Relaxed structures from a DFT study of CHCHCHC(CH)CHC adsorbed on Rh(111) precovered with 4.0 CO per nm²

They can include metastable forms and reference structures, such as a clean host or a free molecule. Learned potentials proposed many of the starting structures, and made any amorphous part.

A slab (C11H5O4Rh64), relaxed in rev-vdW-DF2 with the first 32 atoms held:
84
Lattice="10.7803 0 0 -5.3901 9.336 0 0 0 22.5" pbc="T T F"
Rh 0 1.556 6
Rh 2.695 1.556 6
Rh 5.39 1.556 6
Rh 8.085 1.556 6
Rh -1.347 3.89 6
Rh 1.347 3.89 6
Rh 4.043 3.89 6
Rh 6.738 3.89 6
Rh -2.695 6.224 6
Rh 0 6.224 6
Rh 2.695 6.224 6
Rh 5.39 6.224 6
Rh -4.043 8.558 6
Rh -1.348 8.558 6
Rh 1.348 8.558 6
Rh 4.043 8.558 6
Rh 1.347 0.778 8.2
Rh 4.043 0.778 8.2
Rh 6.738 0.778 8.2
Rh 9.433 0.778 8.2
Rh 0 3.112 8.2
Rh 2.695 3.112 8.2
Rh 5.39 3.112 8.2
Rh 8.085 3.112 8.2
Rh -1.347 5.446 8.2
Rh 1.347 5.446 8.2
Rh 4.043 5.446 8.2
Rh 6.738 5.446 8.2
Rh -2.695 7.78 8.2
Rh 0 7.78 8.2
Rh 2.695 7.78 8.2
Rh 5.39 7.78 8.2
Rh 1.34 7.011 10.345
Rh 4.055 7.004 10.34
Rh 2.696 0.016 10.391
Rh 5.391 0.002 10.385
Rh 10.774 0.007 10.359
Rh 1.36 2.338 10.376
Rh 4.037 2.344 10.367
Rh 6.73 2.331 10.374
Rh 9.422 2.331 10.352
Rh 0.014 4.662 10.364
Rh 2.69 4.673 10.368
Rh 5.372 4.667 10.383
Rh 8.078 4.668 10.363
Rh -1.34 6.995 10.382
Rh 6.732 7.001 10.366
Rh 2.691 9.334 10.38
Rh 5.375 6.214 12.5
Rh 5.376 1.549 12.587
Rh 8.054 1.547 12.591
Rh -0.038 1.556 12.573
Rh 1.263 3.845 12.614
Rh -1.378 3.871 12.569
Rh 6.723 3.907 12.603
Rh -0.003 6.178 12.581
Rh 2.769 6.266 12.577
Rh -1.4 8.546 12.584
Rh 4.083 8.553 12.595
Rh 2.696 1.569 12.659
Rh -2.705 6.231 12.682
Rh -4.039 8.555 12.685
Rh 1.321 8.565 12.736
Rh 4.047 3.919 12.793
C 1.352 6.945 13.843
C 10.735 0.004 14.009
C 8.064 4.629 14.01
C 6.896 0.762 14.079
C -2.669 7.792 14.085
C 3.748 2.502 14.227
C 3.162 5.102 14.193
C 1.778 4.712 14.56
C 2.429 2.294 14.739
C 0.872 5.888 14.664
H 4.585 2.072 14.803
C 1.411 3.343 14.753
H 3.788 5.537 14.989
O 10.67 0.119 15.192
H 0.445 3.106 15.21
O 8.13 4.518 15.192
O 6.838 0.917 15.252
O -2.556 7.865 15.264
H 2.251 1.435 15.398
H 0.076 5.965 15.412

A slab (C11H5O4Rh64), relaxed in rev-vdW-DF2 with the first 32 atoms held:
84
Lattice="10.7803 0 0 -5.3901 9.336 0 0 0 22.5" pbc="T T F"
Rh 0 1.556 6
Rh 2.695 1.556 6
Rh 5.39 1.556 6
Rh 8.085 1.556 6
Rh -1.347 3.89 6
Rh 1.347 3.89 6
Rh 4.043 3.89 6
Rh 6.738 3.89 6
Rh -2.695 6.224 6
Rh 0 6.224 6
Rh 2.695 6.224 6
Rh 5.39 6.224 6
Rh -4.043 8.558 6
Rh -1.348 8.558 6
Rh 1.348 8.558 6
Rh 4.043 8.558 6
Rh 1.347 0.778 8.2
Rh 4.043 0.778 8.2
Rh 6.738 0.778 8.2
Rh 9.433 0.778 8.2
Rh 0 3.112 8.2
Rh 2.695 3.112 8.2
Rh 5.39 3.112 8.2
Rh 8.085 3.112 8.2
Rh -1.347 5.446 8.2
Rh 1.347 5.446 8.2
Rh 4.043 5.446 8.2
Rh 6.738 5.446 8.2
Rh -2.695 7.78 8.2
Rh 0 7.78 8.2
Rh 2.695 7.78 8.2
Rh 5.39 7.78 8.2
Rh 1.34 7.016 10.341
Rh 4.059 7.007 10.339
Rh 2.697 0.016 10.392
Rh 5.395 0.004 10.378
Rh 10.773 0.009 10.359
Rh 1.355 2.336 10.379
Rh 4.045 2.34 10.366
Rh 6.73 2.333 10.378
Rh 9.405 2.321 10.383
Rh 0.009 4.656 10.366
Rh 2.689 4.671 10.364
Rh 5.377 4.665 10.379
Rh 8.081 4.667 10.363
Rh -1.341 6.994 10.382
Rh 6.735 7.001 10.362
Rh 2.694 9.33 10.386
Rh 5.37 1.549 12.55
Rh 5.38 6.214 12.494
Rh -0.023 1.552 12.577
Rh 1.271 3.849 12.618
Rh -1.372 3.88 12.577
Rh 6.723 3.902 12.601
Rh 0 6.171 12.582
Rh 2.776 6.26 12.564
Rh -1.377 8.55 12.586
Rh 4.07 8.555 12.596
Rh 8.035 1.528 12.691
Rh 2.691 1.572 12.658
Rh -2.704 6.235 12.674
Rh 1.318 8.547 12.653
Rh -4.034 8.552 12.676
Rh 4.054 3.92 12.783
C 1.365 6.971 13.819
C 8.073 4.675 14.007
C 5.376 9.326 14.004
C -2.658 7.81 14.076
C 3.771 2.49 14.201
C 3.187 5.117 14.182
C 7.791 1.403 14.51
C 1.803 4.731 14.554
C 0.893 5.908 14.648
H 4.615 2.018 14.743
C 2.459 2.304 14.743
C 1.444 3.36 14.758
H 3.818 5.553 14.973
O 10.696 0.098 15.188
H 0.481 3.123 15.221
O 8.13 4.561 15.191
O -2.546 7.879 15.256
H 2.279 1.448 15.405
H 0.101 5.988 15.402
O 7.636 1.339 15.653

A slab (C11H5O4Rh64), relaxed in rev-vdW-DF2 with the first 32 atoms held:
84
Lattice="10.7803 0 0 -5.3901 9.336 0 0 0 22.5" pbc="T T F"
Rh 0 1.556 6
Rh 2.695 1.556 6
Rh 5.39 1.556 6
Rh 8.085 1.556 6
Rh -1.347 3.89 6
Rh 1.347 3.89 6
Rh 4.043 3.89 6
Rh 6.738 3.89 6
Rh -2.695 6.224 6
Rh 0 6.224 6
Rh 2.695 6.224 6
Rh 5.39 6.224 6
Rh -4.043 8.558 6
Rh -1.348 8.558 6
Rh 1.348 8.558 6
Rh 4.043 8.558 6
Rh 1.347 0.778 8.2
Rh 4.043 0.778 8.2
Rh 6.738 0.778 8.2
Rh 9.433 0.778 8.2
Rh 0 3.112 8.2
Rh 2.695 3.112 8.2
Rh 5.39 3.112 8.2
Rh 8.085 3.112 8.2
Rh -1.347 5.446 8.2
Rh 1.347 5.446 8.2
Rh 4.043 5.446 8.2
Rh 6.738 5.446 8.2
Rh -2.695 7.78 8.2
Rh 0 7.78 8.2
Rh 2.695 7.78 8.2
Rh 5.39 7.78 8.2
Rh 8.076 4.667 10.345
Rh 1.342 7.012 10.342
Rh 4.05 7.008 10.344
Rh -0.001 0.003 10.356
Rh 2.708 0.012 10.402
Rh 1.369 2.339 10.371
Rh 4.043 2.339 10.379
Rh 6.718 2.331 10.368
Rh 9.425 2.332 10.362
Rh 5.37 4.647 10.39
Rh 0.006 4.662 10.361
Rh 2.697 4.669 10.368
Rh -1.348 7.012 10.389
Rh 6.733 7.006 10.362
Rh 0.006 9.331 10.389
Rh 2.69 9.326 10.376
Rh -1.388 3.928 12.5
Rh -0.03 1.55 12.578
Rh 5.397 1.552 12.598
Rh 1.248 3.865 12.6
Rh 6.741 3.881 12.597
Rh -2.701 6.198 12.595
Rh -0.037 6.169 12.587
Rh 5.399 6.221 12.56
Rh 2.775 6.252 12.578
Rh 1.329 8.538 12.634
Rh -4.045 8.567 12.603
Rh 4.045 8.589 12.58
Rh 2.65 1.549 12.664
Rh 8.083 1.545 12.672
Rh -1.359 8.575 12.704
Rh 4.005 3.911 12.822
C 1.363 6.988 13.81
C 9.477 0.747 14.03
C 6.831 2.383 14.022
C 6.716 6.98 13.958
C 3.126 5.106 14.214
C 3.606 2.516 14.259
C -1.308 8.641 14.531
C 1.724 4.757 14.555
C 2.28 2.329 14.748
C 1.296 3.405 14.739
C 0.853 5.958 14.652
H 4.426 2.084 14.848
H 3.748 5.532 15.017
O 6.7 6.986 15.149
O 9.593 0.732 15.213
O 6.713 2.419 15.205
H 0.314 3.207 15.178
H 2.076 1.485 15.418
H 0.091 6.077 15.429
O -1.277 8.69 15.687

A slab (C11H5O4Rh64), relaxed in rev-vdW-DF2 with the first 32 atoms held:
84
Lattice="10.7803 0 0 -5.3901 9.336 0 0 0 22.5" pbc="T T F"
Rh 0 1.556 6
Rh 2.695 1.556 6
Rh 5.39 1.556 6
Rh 8.085 1.556 6
Rh -1.347 3.89 6
Rh 1.347 3.89 6
Rh 4.043 3.89 6
Rh 6.738 3.89 6
Rh -2.695 6.224 6
Rh 0 6.224 6
Rh 2.695 6.224 6
Rh 5.39 6.224 6
Rh -4.043 8.558 6
Rh -1.348 8.558 6
Rh 1.348 8.558 6
Rh 4.043 8.558 6
Rh 1.347 0.778 8.2
Rh 4.043 0.778 8.2
Rh 6.738 0.778 8.2
Rh 9.433 0.778 8.2
Rh 0 3.112 8.2
Rh 2.695 3.112 8.2
Rh 5.39 3.112 8.2
Rh 8.085 3.112 8.2
Rh -1.347 5.446 8.2
Rh 1.347 5.446 8.2
Rh 4.043 5.446 8.2
Rh 6.738 5.446 8.2
Rh -2.695 7.78 8.2
Rh 0 7.78 8.2
Rh 2.695 7.78 8.2
Rh 5.39 7.78 8.2
Rh 1.342 7.012 10.349
Rh 4.047 7.008 10.345
Rh 2.695 0.018 10.389
Rh 5.402 0.004 10.38
Rh 8.086 0 10.39
Rh 10.768 0.008 10.358
Rh 1.357 2.337 10.376
Rh 4.044 2.34 10.365
Rh 6.727 2.331 10.381
Rh 9.418 2.325 10.369
Rh 0.021 4.658 10.358
Rh 2.691 4.672 10.366
Rh 5.366 4.668 10.368
Rh 8.08 4.661 10.358
Rh -1.338 6.998 10.377
Rh 6.735 7.003 10.361
Rh 5.402 6.194 12.507
Rh -0.019 1.537 12.577
Rh 5.333 1.541 12.553
Rh 1.26 3.843 12.608
Rh -1.385 3.871 12.568
Rh 6.723 3.926 12.61
Rh -2.722 6.239 12.603
Rh -0.039 6.163 12.577
Rh 2.771 6.253 12.572
Rh -1.391 8.557 12.588
Rh 4.078 8.553 12.595
Rh 2.682 1.571 12.659
Rh 8.021 1.572 12.744
Rh -4.044 8.547 12.675
Rh 1.324 8.563 12.746
Rh 4.051 3.918 12.779
C 1.333 6.91 13.818
C 10.752 0.005 14.008
C 8.106 3.275 14.04
C -2.656 7.755 14.039
C 7.15 0.511 14.229
C 3.775 2.491 14.204
C 3.167 5.095 14.186
C 1.786 4.693 14.554
C 2.463 2.28 14.739
C 0.87 5.861 14.658
H 4.625 2.046 14.758
C 1.435 3.321 14.752
H 3.793 5.526 14.984
O 10.687 0.105 15.193
H 0.473 3.075 15.213
O 8.135 3.403 15.221
O -2.558 7.726 15.223
O 7.04 0.567 15.399
H 2.296 1.424 15.405
H 0.087 5.944 15.418
